Relaxed structures: Pm-3m LaMg(111) on Fm-3m Au(111)

1 cell of LaMg(111) on 4 of Au(111), with [1-10] along [10-1]; the film is strained by +3.7% and +3.7% in the plane and −1.4% along its normal. The learned potential PET-MAD placed the film on the substrate, for up to three pairs of terminations. DFT then relaxed up to 6 Å on each side of the interface, with the rest of the substrate held and the rest of the film rigid, and the same atoms of each slab alone.

The interface (20 Au, 6 La and 6 Mg atoms), relaxed in r2SCAN+rVV10:
32
Lattice="5.8147 0 0 -2.9074 5.0357 0 0 0 38.4" pbc="T T F"
Au 0.001 1.676 7.385
Au 2.909 1.676 7.385
Au -1.452 4.194 7.385
Au 1.455 4.194 7.385
Au 1.454 2.514 9.812
Au 4.361 2.514 9.812
Au 0 5.032 9.812
Au 2.908 5.032 9.812
Au 1.454 0.839 12.183
Au 4.361 0.839 12.183
Au 0 3.357 12.183
Au 2.907 3.357 12.183
Au 0.006 1.663 14.546
Au 2.919 1.678 14.506
Au 1.502 4.214 14.549
Au -1.453 4.213 14.559
Au -1.433 2.53 16.898
Au 1.464 2.537 16.874
Au 0.085 5.01 16.876
Au 0.507 0.23 18.474
Mg 2.919 1.684 18.963
La -0.028 3.316 19.571
Mg 2.801 4.962 21.025
La 2.815 1.633 22.366
Mg -0.09 3.302 23.221
La 2.831 4.979 24.472
Mg 2.831 1.622 25.6
La -0.08 3.299 26.729
Mg 2.829 4.975 27.83
La 2.831 1.613 29.024
Mg -0.073 3.288 30.07
La 2.834 4.96 31.007

The strained slab of Pm-3m LaMg(111) alone (6 La and 6 Mg atoms), relaxed in r2SCAN+rVV10:
12
Lattice="5.8147 0 0 -2.9074 5.0357 0 0 0 25.6" pbc="T T F"
Mg 2.841 1.633 6.812
La -0.077 3.317 7.777
Mg 2.83 4.995 8.592
La 2.831 1.634 9.971
Mg -0.079 3.312 11.089
La 2.825 4.989 12.182
Mg 2.825 1.632 13.31
La -0.085 3.309 14.439
Mg 2.824 4.985 15.54
La 2.826 1.624 16.734
Mg -0.078 3.298 17.78
La 2.829 4.97 18.717

The interface (20 Au, 6 La and 6 Mg atoms), relaxed in r2SCAN+rVV10:
32
Lattice="5.8147 0 0 -2.9074 5.0357 0 0 0 38.4" pbc="T T F"
Au 0.001 1.676 7.458
Au 2.909 1.676 7.458
Au -1.452 4.194 7.458
Au 1.455 4.194 7.458
Au 1.454 2.514 9.886
Au 4.361 2.514 9.886
Au 0 5.032 9.886
Au 2.908 5.032 9.886
Au 1.454 0.839 12.257
Au 4.361 0.839 12.257
Au 0 3.357 12.257
Au 2.907 3.357 12.257
Au 0.003 1.741 14.565
Au -1.395 4.165 14.551
Au 1.406 4.165 14.563
Au 2.902 1.681 14.967
Au -2.885 5.029 16.564
Au 1.65 2.472 17.708
Au -1.227 2.496 17.818
Au 0.189 4.959 17.821
La -2.708 5 19.266
Mg 3.083 1.653 19.956
La 0.164 3.338 20.825
Mg -2.756 5.025 22.451
La 3.06 1.668 23.298
Mg 0.152 3.344 24.552
La -2.755 5.023 25.681
Mg 3.06 1.664 26.755
La 0.149 3.341 27.866
Mg -2.753 5.012 29.227
La 3.06 1.653 30.054
Mg 0.156 3.333 30.985

The strained slab of Pm-3m LaMg(111) alone (6 La and 6 Mg atoms), relaxed in r2SCAN+rVV10:
12
Lattice="5.8147 0 0 -2.9074 5.0357 0 0 0 25.6" pbc="T T F"
La 0.14 0.015 6.801
Mg 3.046 1.694 7.703
La 0.139 3.362 8.86
Mg 0.137 0 10.065
La 3.041 1.677 11.062
Mg 0.132 3.351 12.288
La -2.776 5.029 13.417
Mg 3.04 1.671 14.491
La 0.128 3.347 15.601
Mg -2.773 5.018 16.963
La 3.04 1.659 17.79
Mg 0.135 3.339 18.721
